Relaxed structures from a DFT study of W(NtBu)2(NMe2)2 adsorbed on Si0.5Ge0.5(100)-(2×1), with one Cl on each dimer atom

They can include metastable forms and reference structures, such as a clean host or a free molecule. Learned potentials proposed many of the starting structures, and made any amorphous part.

A slab (C12Cl16Ge56H62N4Si56W), relaxed in r2SCAN+rVV10 with the first 64 atoms held:
207
Lattice="15.6507 0 0 0 15.6507 0 0 0 35" pbc="T T F"
H 3.107 1.948 5.04
H 12.512 1.946 5.008
H 0.803 1.963 5.042
H 4.72 1.97 5.039
H 7.02 1.961 5.039
H 8.599 1.957 5.013
H 10.968 1.97 5.013
H 14.876 1.956 5.012
H 0.782 5.863 5
H 3.145 5.868 5.019
H 4.719 5.871 5.035
H 7.013 5.864 5.027
H 8.603 5.864 5.006
H 10.963 5.868 5.009
H 12.541 5.868 5.04
H 14.838 5.865 5.027
H 0.774 9.782 5.013
H 3.142 9.795 5.013
H 4.686 9.771 5.008
H 7.051 9.782 5.012
H 8.629 9.788 5.042
H 10.932 9.774 5.04
H 12.545 9.795 5.039
H 14.845 9.786 5.039
H 0.778 13.689 5.006
H 3.138 13.694 5.009
H 4.716 13.693 5.04
H 7.013 13.69 5.027
H 8.608 13.689 5
H 10.97 13.694 5.019
H 12.544 13.696 5.035
H 14.838 13.69 5.027
Si 1.956 1.956 5.954
Si 5.869 1.956 5.954
Ge 9.782 1.956 5.954
Ge 13.694 1.956 5.954
Ge 1.956 5.869 5.954
Si 5.869 5.869 5.954
Ge 9.782 5.869 5.954
Si 13.694 5.869 5.954
Ge 1.956 9.782 5.954
Ge 5.869 9.782 5.954
Si 9.782 9.782 5.954
Si 13.694 9.782 5.954
Ge 1.956 13.694 5.954
Si 5.869 13.694 5.954
Ge 9.782 13.694 5.954
Si 13.694 13.694 5.954
Ge 1.956 0 7.337
Si 5.869 0 7.337
Si 9.782 0 7.337
Si 13.694 0 7.337
Si 1.956 3.913 7.337
Ge 5.869 3.913 7.337
Ge 9.782 3.913 7.337
Ge 13.694 3.913 7.337
Si 1.956 7.825 7.337
Si 5.869 7.825 7.337
Ge 9.782 7.825 7.337
Si 13.694 7.825 7.337
Ge 1.956 11.738 7.337
Ge 5.869 11.738 7.337
Si 9.782 11.738 7.337
Ge 13.694 11.738 7.337
Ge 7.824 0.004 8.718
Ge 0.023 3.917 8.735
Si 11.742 3.935 8.711
Si 3.893 3.96 8.698
Si 3.916 7.769 8.669
Si 11.766 7.795 8.683
Ge 15.649 7.829 8.717
Ge 7.85 11.743 8.736
Si 3.917 11.76 8.71
Si 11.719 11.786 8.699
Si 3.942 15.621 8.683
Si 11.74 15.595 8.67
Ge 7.82 3.951 8.78
Ge 7.793 7.795 8.758
Ge 15.644 11.776 8.78
Ge 15.618 15.618 8.755
Ge 11.761 1.932 9.991
Ge 3.945 1.954 9.989
Ge 3.939 9.757 9.988
Ge 11.768 9.779 9.989
Si 7.801 1.962 10.064
Si 15.627 1.952 10.055
Si 3.943 5.873 10.122
Si 7.801 9.782 10.059
Si 15.624 9.786 10.063
Si 11.766 13.699 10.124
Si 7.79 5.879 10.218
Ge 11.759 5.873 10.158
Ge 15.638 5.876 10.207
Ge 3.935 13.698 10.157
Ge 7.813 13.7 10.21
Si 15.614 13.704 10.217
Ge 1.949 1.931 11.362
Si 5.879 1.94 11.38
Ge 9.771 1.957 11.376
Si 13.703 1.96 11.372
Ge 1.947 9.779 11.368
Si 5.876 9.792 11.376
Ge 9.775 9.759 11.367
Si 13.702 9.761 11.38
Ge 2.013 5.871 11.591
Si 5.844 5.891 11.569
Ge 9.758 5.9 11.616
Si 13.688 5.871 11.627
Ge 1.932 13.724 11.612
Si 5.863 13.691 11.631
Ge 9.838 13.699 11.597
Si 13.669 13.72 11.57
Si 5.882 0.086 12.847
Si 13.719 0.098 12.831
Si 13.676 3.82 12.831
Si 5.894 7.923 12.821
Si 1.928 0.102 12.891
Ge 9.769 0.088 12.942
Ge 1.986 3.814 12.916
Ge 5.834 3.835 12.873
Ge 9.812 3.835 12.937
Ge 1.942 7.91 12.933
Si 9.757 7.928 12.895
Si 13.705 7.911 12.855
Si 5.845 11.645 12.851
Ge 9.809 11.641 12.924
Ge 1.991 11.657 12.927
Ge 13.659 11.661 12.866
Ge 3.915 0.725 14.082
Si 7.774 0.666 14.13
Si 15.636 0.666 14.082
Ge 11.796 0.782 14.119
Ge 15.609 3.137 14.092
Si 11.802 3.243 14.109
Si 7.808 8.481 14.08
Si 15.604 8.492 14.128
Ge 3.971 8.6 14.104
Ge 11.739 8.556 14.097
Ge 7.781 10.954 14.103
Ge 15.637 10.961 14.135
Si 3.964 11.058 14.126
Ge 7.807 3.134 14.155
Si 3.919 3.183 14.151
Si 11.748 11.017 14.153
Cl 11.872 3.991 16.011
Cl 7.794 7.72 15.984
Cl 15.573 7.773 16.044
Cl 7.728 15.594 16.045
Cl 15.614 15.592 15.997
Cl 3.937 3.846 16.083
Cl 15.601 3.843 16.137
Cl 11.736 7.79 16.122
Cl 4.021 7.86 16.134
Cl 11.771 11.704 16.079
Cl 3.984 11.752 16.051
Cl 3.916 15.588 16.097
Cl 11.82 0.071 16.163
Cl 7.768 3.799 16.215
Cl 7.764 11.647 16.152
Cl 15.617 11.663 16.18
H 9.729 5.558 17.519
H 5.442 5.745 17.89
H 6.026 2.093 18.102
H 10.141 3.109 18.097
H 3.856 6.215 18.538
C 9.752 5.777 18.596
H 6.455 7.928 18.662
H 5.016 0.803 18.782
C 4.807 5.733 18.779
H 10.773 6.101 18.841
H 9.07 6.601 18.797
H 8.104 0.824 18.888
C 5.514 1.75 19.004
H 4.615 4.694 19.048
C 10.251 3.478 19.125
H 4.754 2.485 19.271
H 11.303 3.757 19.273
H 4.893 8.441 19.319
N 9.379 4.612 19.373
C 5.815 7.899 19.546
H 7.062 15.202 19.557
C 7.548 0.505 19.772
H 10.02 2.656 19.803
C 5.508 6.449 19.936
C 6.513 1.573 20.151
N 6.745 5.781 20.234
N 7.208 2.802 20.401
H 6.33 8.411 20.361
H 8.258 0.358 20.589
W 7.842 4.438 20.583
H 3.676 6.939 20.998
C 4.619 6.42 21.185
H 5.244 0.209 21.27
C 5.77 1.154 21.425
H 4.403 5.388 21.466
H 5.043 1.918 21.703
H 5.125 6.906 22.02
H 6.472 1.03 22.252
N 8.381 4.618 22.463
H 8.126 6.7 22.515
H 8.668 2.567 22.791
C 8.455 5.888 23.161
C 8.761 3.513 23.322
H 9.482 6.1 23.489
H 9.799 3.618 23.665
H 7.818 5.876 24.057
H 8.121 3.477 24.215

A slab (C12Cl16Ge56H62N4Si56W), relaxed in r2SCAN+rVV10 with the first 64 atoms held:
207
Lattice="15.6507 0 0 0 15.6507 0 0 0 35" pbc="T T F"
H 3.107 1.948 5.04
H 12.512 1.946 5.008
H 0.803 1.963 5.042
H 4.72 1.97 5.039
H 7.02 1.961 5.039
H 8.599 1.957 5.013
H 10.968 1.97 5.013
H 14.876 1.956 5.012
H 0.782 5.863 5
H 3.145 5.868 5.019
H 4.719 5.871 5.035
H 7.013 5.864 5.027
H 8.603 5.864 5.006
H 10.963 5.868 5.009
H 12.541 5.868 5.04
H 14.838 5.865 5.027
H 0.774 9.782 5.013
H 3.142 9.795 5.013
H 4.686 9.771 5.008
H 7.051 9.782 5.012
H 8.629 9.788 5.042
H 10.932 9.774 5.04
H 12.545 9.795 5.039
H 14.845 9.786 5.039
H 0.778 13.689 5.006
H 3.138 13.694 5.009
H 4.716 13.693 5.04
H 7.013 13.69 5.027
H 8.608 13.689 5
H 10.97 13.694 5.019
H 12.544 13.696 5.035
H 14.838 13.69 5.027
Si 1.956 1.956 5.954
Si 5.869 1.956 5.954
Ge 9.782 1.956 5.954
Ge 13.694 1.956 5.954
Ge 1.956 5.869 5.954
Si 5.869 5.869 5.954
Ge 9.782 5.869 5.954
Si 13.694 5.869 5.954
Ge 1.956 9.782 5.954
Ge 5.869 9.782 5.954
Si 9.782 9.782 5.954
Si 13.694 9.782 5.954
Ge 1.956 13.694 5.954
Si 5.869 13.694 5.954
Ge 9.782 13.694 5.954
Si 13.694 13.694 5.954
Ge 1.956 0 7.337
Si 5.869 0 7.337
Si 9.782 0 7.337
Si 13.694 0 7.337
Si 1.956 3.913 7.337
Ge 5.869 3.913 7.337
Ge 9.782 3.913 7.337
Ge 13.694 3.913 7.337
Si 1.956 7.825 7.337
Si 5.869 7.825 7.337
Ge 9.782 7.825 7.337
Si 13.694 7.825 7.337
Ge 1.956 11.738 7.337
Ge 5.869 11.738 7.337
Si 9.782 11.738 7.337
Ge 13.694 11.738 7.337
Ge 7.824 0.003 8.714
Ge 0.023 3.919 8.738
Si 11.743 3.935 8.711
Si 3.893 3.96 8.699
Si 3.915 7.77 8.669
Si 11.767 7.796 8.682
Ge 15.648 7.827 8.719
Ge 7.849 11.744 8.733
Si 3.916 11.759 8.712
Si 11.72 11.785 8.699
Si 3.941 15.621 8.682
Si 11.741 15.594 8.668
Ge 7.819 3.951 8.779
Ge 7.793 7.796 8.755
Ge 15.645 11.775 8.782
Ge 15.618 15.622 8.757
Ge 11.764 1.931 9.988
Ge 3.941 1.953 9.99
Ge 3.935 9.756 9.992
Ge 11.771 9.779 9.991
Si 7.799 1.959 10.058
Si 15.625 1.957 10.062
Si 3.94 5.876 10.123
Si 7.799 9.784 10.054
Si 15.626 9.784 10.066
Si 11.768 13.7 10.122
Si 7.789 5.88 10.214
Ge 11.761 5.875 10.157
Ge 15.637 5.876 10.215
Ge 3.933 13.7 10.158
Ge 7.811 13.701 10.205
Si 15.615 13.705 10.214
Ge 1.948 1.933 11.371
Si 5.878 1.935 11.374
Ge 9.77 1.95 11.364
Si 13.699 1.965 11.379
Ge 1.945 9.773 11.38
Si 5.877 9.794 11.373
Ge 9.772 9.762 11.36
Si 13.705 9.761 11.384
Ge 2.013 5.876 11.599
Si 5.845 5.895 11.565
Ge 9.758 5.902 11.61
Si 13.685 5.871 11.636
Ge 1.93 13.727 11.614
Si 5.863 13.695 11.627
Ge 9.835 13.699 11.587
Si 13.672 13.721 11.567
Si 5.881 0.086 12.849
Si 13.722 0.097 12.829
Si 13.664 3.821 12.848
Si 5.897 7.926 12.82
Si 5.845 11.65 12.844
Si 1.927 0.102 12.9
Ge 9.765 0.084 12.934
Ge 1.985 3.819 12.925
Ge 5.836 3.836 12.857
Ge 9.812 3.83 12.917
Si 9.752 7.932 12.887
Si 13.706 7.913 12.864
Ge 9.806 11.646 12.914
Ge 1.987 11.659 12.929
Ge 13.663 11.665 12.866
Ge 1.942 7.909 12.959
Ge 3.916 0.726 14.089
Si 7.776 0.669 14.127
Si 15.633 0.671 14.09
Ge 11.794 0.764 14.111
Ge 7.811 3.138 14.132
Ge 15.603 3.142 14.096
Si 3.929 3.182 14.141
Si 11.78 3.222 14.116
Si 7.81 8.491 14.08
Ge 3.982 8.613 14.11
Ge 11.731 8.572 14.081
Ge 7.782 10.963 14.095
Si 11.745 11.028 14.142
Ge 15.635 10.964 14.146
Si 3.966 11.07 14.122
Si 15.598 8.494 14.152
Cl 11.761 3.907 16.041
Cl 7.8 7.757 15.991
Cl 3.986 11.773 16.043
Cl 7.744 15.602 16.044
Cl 15.613 15.621 16.015
Cl 11.836 0.041 16.149
Cl 3.987 3.838 16.075
Cl 15.571 3.851 16.14
Cl 11.706 7.839 16.116
Cl 15.552 7.786 16.076
Cl 7.767 11.666 16.14
Cl 11.769 11.702 16.073
Cl 3.918 15.626 16.118
Cl 7.795 3.846 16.174
Cl 4.079 7.918 16.153
Cl 15.613 11.671 16.189
H 2.154 6.097 17.207
H 13.337 6.051 17.41
H 2 4.615 18.167
C 2.308 5.658 18.202
H 1.295 2.189 18.317
H 13.584 4.553 18.32
H 14.428 2.143 18.37
C 13.233 5.58 18.395
H 3.388 5.702 18.41
H 1.974 8.325 18.541
H 12.161 5.571 18.643
H 13.424 8.246 18.814
N 1.568 6.367 19.223
C 1.317 1.932 19.378
C 14.461 1.884 19.43
N 13.981 6.295 19.408
C 2.08 7.707 19.442
H 1.366 0.844 19.468
H 14.457 0.795 19.52
C 13.404 7.595 19.699
H 3.149 7.676 19.697
H 2.219 2.36 19.82
H 13.563 2.276 19.912
N 0.039 3.9 19.93
H 12.354 7.491 20.008
C 0.067 2.472 20.086
W 0.013 5.649 20.181
H 1.546 8.192 20.259
H 13.953 8.086 20.501
C 0.103 2.101 21.57
H 0.131 1.017 21.696
N 0.086 6.283 21.831
H 0.985 2.533 22.045
H 14.868 2.49 22.075
H 1.215 8.347 23.074
H 2.277 6.936 23.202
H 14.366 8.073 23.246
C 0.163 6.458 23.252
H 13.659 6.468 23.485
H 1.276 4.634 23.592
C 1.348 7.381 23.564
H 15.173 4.444 23.719
C 14.509 7.107 23.732
C 0.358 5.107 23.945
H 1.436 7.546 24.64
H 14.531 7.261 24.813
H 0.424 5.234 25.028

A slab (C12Cl16Ge56H62N4Si56W), relaxed in r2SCAN+rVV10 with the first 64 atoms held:
207
Lattice="15.6507 0 0 0 15.6507 0 0 0 35" pbc="T T F"
H 3.107 1.948 5.04
H 12.512 1.946 5.008
H 0.803 1.963 5.042
H 4.72 1.97 5.039
H 7.02 1.961 5.039
H 8.599 1.957 5.013
H 10.968 1.97 5.013
H 14.876 1.956 5.012
H 0.782 5.863 5
H 3.145 5.868 5.019
H 4.719 5.871 5.035
H 7.013 5.864 5.027
H 8.603 5.864 5.006
H 10.963 5.868 5.009
H 12.541 5.868 5.04
H 14.838 5.865 5.027
H 0.774 9.782 5.013
H 3.142 9.795 5.013
H 4.686 9.771 5.008
H 7.051 9.782 5.012
H 8.629 9.788 5.042
H 10.932 9.774 5.04
H 12.545 9.795 5.039
H 14.845 9.786 5.039
H 0.778 13.689 5.006
H 3.138 13.694 5.009
H 4.716 13.693 5.04
H 7.013 13.69 5.027
H 8.608 13.689 5
H 10.97 13.694 5.019
H 12.544 13.696 5.035
H 14.838 13.69 5.027
Si 1.956 1.956 5.954
Si 5.869 1.956 5.954
Ge 9.782 1.956 5.954
Ge 13.694 1.956 5.954
Ge 1.956 5.869 5.954
Si 5.869 5.869 5.954
Ge 9.782 5.869 5.954
Si 13.694 5.869 5.954
Ge 1.956 9.782 5.954
Ge 5.869 9.782 5.954
Si 9.782 9.782 5.954
Si 13.694 9.782 5.954
Ge 1.956 13.694 5.954
Si 5.869 13.694 5.954
Ge 9.782 13.694 5.954
Si 13.694 13.694 5.954
Ge 1.956 0 7.337
Si 5.869 0 7.337
Si 9.782 0 7.337
Si 13.694 0 7.337
Si 1.956 3.913 7.337
Ge 5.869 3.913 7.337
Ge 9.782 3.913 7.337
Ge 13.694 3.913 7.337
Si 1.956 7.825 7.337
Si 5.869 7.825 7.337
Ge 9.782 7.825 7.337
Si 13.694 7.825 7.337
Ge 1.956 11.738 7.337
Ge 5.869 11.738 7.337
Si 9.782 11.738 7.337
Ge 13.694 11.738 7.337
Ge 7.824 0.002 8.717
Ge 0.023 3.917 8.737
Si 11.743 3.935 8.711
Si 3.893 3.96 8.698
Si 3.915 7.769 8.668
Si 11.767 7.796 8.683
Ge 15.648 7.829 8.717
Ge 7.848 11.741 8.738
Si 3.917 11.76 8.711
Si 11.719 11.786 8.698
Si 3.942 15.62 8.681
Si 11.74 15.594 8.669
Ge 7.819 3.951 8.781
Ge 7.794 7.795 8.757
Ge 15.645 11.777 8.781
Ge 15.618 15.621 8.757
Ge 11.763 1.931 9.989
Ge 3.944 1.952 9.987
Ge 3.938 9.756 9.988
Ge 11.769 9.78 9.988
Si 7.802 1.96 10.062
Si 15.626 1.954 10.06
Si 3.942 5.874 10.121
Si 7.799 9.778 10.062
Si 15.625 9.787 10.063
Si 11.767 13.699 10.123
Si 7.79 5.88 10.218
Ge 11.76 5.873 10.157
Ge 15.637 5.876 10.21
Ge 3.935 13.699 10.158
Ge 7.812 13.7 10.211
Si 15.616 13.705 10.218
Ge 1.952 1.93 11.364
Si 5.879 1.935 11.376
Ge 9.773 1.955 11.372
Si 13.699 1.964 11.377
Ge 1.947 9.779 11.368
Si 5.873 9.785 11.379
Ge 9.776 9.759 11.366
Si 13.703 9.763 11.378
Ge 2.013 5.876 11.59
Si 5.844 5.896 11.568
Ge 9.76 5.898 11.614
Si 13.686 5.868 11.631
Ge 1.935 13.727 11.615
Si 5.862 13.694 11.633
Ge 9.838 13.697 11.595
Si 13.67 13.718 11.569
Si 13.72 0.096 12.827
Si 13.667 3.82 12.847
Si 5.887 7.921 12.837
Si 5.846 11.643 12.843
Si 1.935 0.104 12.899
Si 5.88 0.088 12.856
Ge 9.768 0.087 12.938
Ge 1.985 3.818 12.911
Ge 5.836 3.836 12.857
Ge 9.818 3.832 12.933
Ge 1.946 7.914 12.937
Si 9.76 7.927 12.892
Si 13.706 7.912 12.85
Ge 9.811 11.641 12.924
Ge 1.993 11.657 12.925
Ge 13.66 11.661 12.868
Ge 3.917 0.742 14.099
Si 7.778 0.67 14.131
Si 15.636 0.664 14.08
Ge 11.796 0.77 14.117
Ge 7.808 3.14 14.139
Ge 15.61 3.133 14.086
Si 3.924 3.203 14.142
Si 11.792 3.232 14.132
Si 7.813 8.483 14.072
Si 15.604 8.491 14.126
Ge 3.962 8.602 14.133
Ge 11.743 8.555 14.094
Ge 7.782 10.954 14.097
Ge 15.639 10.959 14.136
Si 3.969 11.066 14.123
Si 11.75 11.015 14.154
Cl 7.801 7.737 15.982
Cl 15.567 7.773 16.042
Cl 4.008 11.819 16.022
Cl 7.745 15.598 16.046
Cl 15.617 15.595 15.998
Cl 11.831 0.024 16.147
Cl 15.608 3.832 16.131
Cl 3.963 3.924 16.056
Cl 11.817 3.939 16.052
Cl 11.754 7.781 16.114
Cl 11.774 11.695 16.082
Cl 3.925 15.646 16.129
Cl 7.772 3.849 16.183
Cl 3.933 7.889 16.177
Cl 7.761 11.634 16.152
Cl 15.624 11.644 16.187
H 5.738 6.116 17.647
H 2.571 10.054 18.02
H 0.904 5.887 18.118
H 6.04 8.53 18.125
H 2.345 3.826 18.428
C 5.614 5.938 18.724
H 1.936 11.578 18.667
H 0.567 8.81 18.847
H 15.196 5.011 18.854
H 4.93 5.101 18.861
C 2.537 10.696 18.901
C 0.406 5.653 19.061
H 6.598 5.652 19.123
H 3.556 11.017 19.131
H 1.026 2.962 19.232
C 5.965 8.275 19.19
C 1.867 3.641 19.392
N 5.104 7.122 19.389
H 0.05 6.584 19.503
H 15.53 10.301 19.512
H 6.98 8.076 19.559
H 5.572 9.143 19.719
C 0.531 9.451 19.729
H 2.59 3.155 20.049
C 1.388 4.96 20.008
C 1.941 9.928 20.085
N 2.531 5.801 20.232
N 2.794 8.81 20.373
W 3.533 7.218 20.568
H 0.103 8.882 20.556
H 1.252 11.695 21.141
H 15.489 4.044 21.225
C 1.891 10.828 21.325
C 0.71 4.689 21.357
H 2.892 11.184 21.577
H 0.387 5.629 21.809
H 1.407 4.201 22.04
H 1.494 10.276 22.178
H 4.13 5.004 22.443
N 4.061 7.103 22.455
H 4.027 9.162 22.843
C 4.291 5.836 23.126
C 4.236 8.226 23.356
H 5.318 5.776 23.51
H 5.262 8.261 23.746
H 3.61 5.72 23.981
H 3.56 8.14 24.219

A slab (C12Cl16Ge56H62N4Si56W), relaxed in r2SCAN+rVV10 with the first 64 atoms held:
207
Lattice="15.6507 0 0 0 15.6507 0 0 0 35" pbc="T T F"
H 3.107 1.948 5.04
H 12.512 1.946 5.008
H 0.803 1.963 5.042
H 4.72 1.97 5.039
H 7.02 1.961 5.039
H 8.599 1.957 5.013
H 10.968 1.97 5.013
H 14.876 1.956 5.012
H 0.782 5.863 5
H 3.145 5.868 5.019
H 4.719 5.871 5.035
H 7.013 5.864 5.027
H 8.603 5.864 5.006
H 10.963 5.868 5.009
H 12.541 5.868 5.04
H 14.838 5.865 5.027
H 0.774 9.782 5.013
H 3.142 9.795 5.013
H 4.686 9.771 5.008
H 7.051 9.782 5.012
H 8.629 9.788 5.042
H 10.932 9.774 5.04
H 12.545 9.795 5.039
H 14.845 9.786 5.039
H 0.778 13.689 5.006
H 3.138 13.694 5.009
H 4.716 13.693 5.04
H 7.013 13.69 5.027
H 8.608 13.689 5
H 10.97 13.694 5.019
H 12.544 13.696 5.035
H 14.838 13.69 5.027
Si 1.956 1.956 5.954
Si 5.869 1.956 5.954
Ge 9.782 1.956 5.954
Ge 13.694 1.956 5.954
Ge 1.956 5.869 5.954
Si 5.869 5.869 5.954
Ge 9.782 5.869 5.954
Si 13.694 5.869 5.954
Ge 1.956 9.782 5.954
Ge 5.869 9.782 5.954
Si 9.782 9.782 5.954
Si 13.694 9.782 5.954
Ge 1.956 13.694 5.954
Si 5.869 13.694 5.954
Ge 9.782 13.694 5.954
Si 13.694 13.694 5.954
Ge 1.956 0 7.337
Si 5.869 0 7.337
Si 9.782 0 7.337
Si 13.694 0 7.337
Si 1.956 3.913 7.337
Ge 5.869 3.913 7.337
Ge 9.782 3.913 7.337
Ge 13.694 3.913 7.337
Si 1.956 7.825 7.337
Si 5.869 7.825 7.337
Ge 9.782 7.825 7.337
Si 13.694 7.825 7.337
Ge 1.956 11.738 7.337
Ge 5.869 11.738 7.337
Si 9.782 11.738 7.337
Ge 13.694 11.738 7.337
Ge 7.824 0.002 8.717
Ge 0.023 3.916 8.736
Si 11.742 3.935 8.711
Si 3.893 3.96 8.698
Si 3.915 7.769 8.668
Si 11.767 7.795 8.682
Ge 15.648 7.829 8.718
Ge 7.849 11.742 8.736
Si 3.917 11.76 8.711
Si 11.719 11.785 8.699
Si 3.941 15.62 8.682
Si 11.741 15.594 8.669
Ge 7.82 3.951 8.78
Ge 7.793 7.795 8.757
Ge 15.645 11.777 8.78
Ge 15.618 15.621 8.758
Ge 11.764 1.931 9.989
Ge 3.942 1.952 9.988
Ge 3.939 9.756 9.989
Ge 11.768 9.778 9.989
Si 7.8 1.96 10.061
Si 15.625 1.955 10.061
Si 3.942 5.874 10.122
Si 7.8 9.78 10.058
Si 15.626 9.788 10.062
Si 11.767 13.699 10.123
Si 7.79 5.879 10.216
Ge 11.76 5.874 10.157
Ge 15.637 5.874 10.21
Ge 3.935 13.699 10.159
Ge 7.811 13.699 10.21
Si 15.615 13.704 10.218
Ge 1.949 1.932 11.368
Si 5.878 1.934 11.375
Ge 9.773 1.952 11.368
Si 13.7 1.965 11.378
Ge 1.947 9.78 11.37
Si 5.876 9.789 11.377
Ge 9.774 9.755 11.365
Si 13.704 9.764 11.377
Ge 2.012 5.872 11.592
Si 5.845 5.895 11.566
Ge 9.758 5.9 11.613
Si 13.687 5.867 11.63
Ge 1.933 13.725 11.616
Si 5.862 13.692 11.633
Ge 9.837 13.697 11.593
Si 13.67 13.719 11.57
Si 13.72 0.098 12.829
Si 13.667 3.82 12.849
Si 5.895 7.922 12.828
Si 13.708 7.912 12.847
Si 5.844 11.643 12.849
Si 1.931 0.102 12.899
Si 5.882 0.086 12.852
Ge 9.767 0.085 12.938
Ge 1.985 3.817 12.922
Ge 5.833 3.835 12.858
Ge 9.818 3.831 12.924
Ge 1.942 7.911 12.935
Si 9.753 7.927 12.897
Ge 9.809 11.639 12.918
Ge 1.993 11.656 12.93
Ge 13.659 11.662 12.869
Ge 3.917 0.73 14.091
Si 7.778 0.672 14.13
Si 15.634 0.665 14.084
Ge 11.795 0.77 14.115
Ge 7.81 3.141 14.129
Ge 15.607 3.137 14.098
Si 3.925 3.189 14.147
Si 11.788 3.231 14.127
Si 7.808 8.48 14.094
Si 15.603 8.491 14.129
Ge 3.969 8.595 14.112
Ge 11.743 8.556 14.082
Ge 7.784 10.957 14.097
Ge 15.637 10.96 14.137
Si 3.966 11.055 14.129
Si 11.745 11.013 14.151
Cl 11.801 3.936 16.046
Cl 7.789 7.726 15.999
Cl 15.569 7.77 16.044
Cl 15.613 15.59 16
Cl 11.827 0.031 16.148
Cl 15.586 3.84 16.145
Cl 3.965 3.871 16.073
Cl 11.763 7.783 16.102
Cl 4.012 7.855 16.142
Cl 7.776 11.702 16.13
Cl 11.757 11.674 16.087
Cl 3.994 11.753 16.053
Cl 3.93 15.613 16.115
Cl 7.747 15.619 16.051
Cl 7.78 3.853 16.171
Cl 15.614 11.662 16.182
H 9.445 9.444 17.74
H 5.728 5.965 17.96
H 11.521 6.022 18.209
H 7.033 9.628 18.152
H 9.668 4.312 18.404
H 4.175 5.365 18.58
C 5.051 5.974 18.817
C 9.61 9.292 18.815
H 10.469 8.636 18.944
H 7.009 4.04 18.983
H 12.676 4.917 18.976
H 4.721 7.002 18.985
H 10.814 3.174 19.136
C 11.927 5.689 19.166
C 7.25 9.527 19.223
H 9.849 10.273 19.249
C 10.104 3.978 19.347
N 8.435 8.717 19.441
H 5.469 3.352 19.53
H 12.415 6.539 19.647
H 7.387 10.54 19.629
H 6.383 9.079 19.707
C 6.287 4.026 19.799
H 9.303 3.583 19.973
C 10.798 5.147 20.049
C 5.763 5.438 20.065
N 9.866 6.213 20.289
N 6.841 6.327 20.384
W 8.395 7.138 20.611
H 6.784 3.634 20.689
H 3.946 4.753 21.038
C 4.786 5.418 21.248
H 12.088 3.879 21.253
C 11.366 4.686 21.397
H 4.396 6.421 21.435
H 11.866 5.515 21.901
H 10.561 4.327 22.04
H 5.292 5.069 22.149
N 8.452 7.66 22.502
H 10.541 7.87 22.513
H 6.395 7.495 22.864
C 9.693 7.968 23.188
C 7.309 7.76 23.389
H 9.681 8.994 23.581
H 7.204 8.78 23.783
H 9.847 7.289 24.039
H 7.427 7.086 24.25

The free adsorbate (C12H30N4W), relaxed in r2SCAN+rVV10:
47
C12H30N4W
W 0.717 0.165 0.199
C -1.307 3.634 -0.685
C -1.628 2.137 -0.598
C -2.099 1.627 -1.963
C -2.716 1.899 0.455
N -0.435 1.438 -0.209
H -0.527 3.811 -1.427
H -0.956 4.004 0.279
H -2.195 4.203 -0.973
H -2.329 0.562 -1.906
H -2.993 2.163 -2.288
H -1.315 1.769 -2.709
H -2.377 2.246 1.433
H -2.938 0.833 0.529
H -3.632 2.432 0.192
C -1.906 -2.296 -0.961
C -0.681 -2.659 -0.116
C -1.128 -3.173 1.257
C 0.146 -3.733 -0.833
N 0.147 -1.502 0.075
H -2.492 -1.525 -0.457
H -1.592 -1.91 -1.932
H -2.541 -3.171 -1.119
H -0.261 -3.431 1.867
H -1.697 -2.402 1.779
H -1.755 -4.061 1.151
H 0.478 -3.367 -1.806
H -0.445 -4.638 -0.983
H 1.028 -3.987 -0.242
C 3.08 -0.768 -1.457
N 2.242 0.335 -1.028
C 2.665 1.592 -1.617
H 4.121 -0.62 -1.14
H 2.721 -1.706 -1.037
H 3.078 -0.854 -2.553
H 3.689 1.847 -1.312
H 2.003 2.4 -1.312
H 2.654 1.529 -2.715
C 1.17 1.731 2.76
N 1.231 0.455 2.073
C 1.729 -0.596 2.941
H 0.756 2.496 2.106
H 2.168 2.055 3.085
H 0.539 1.658 3.657
H 1.735 -1.552 2.421
H 1.098 -0.692 3.836
H 2.751 -0.379 3.279
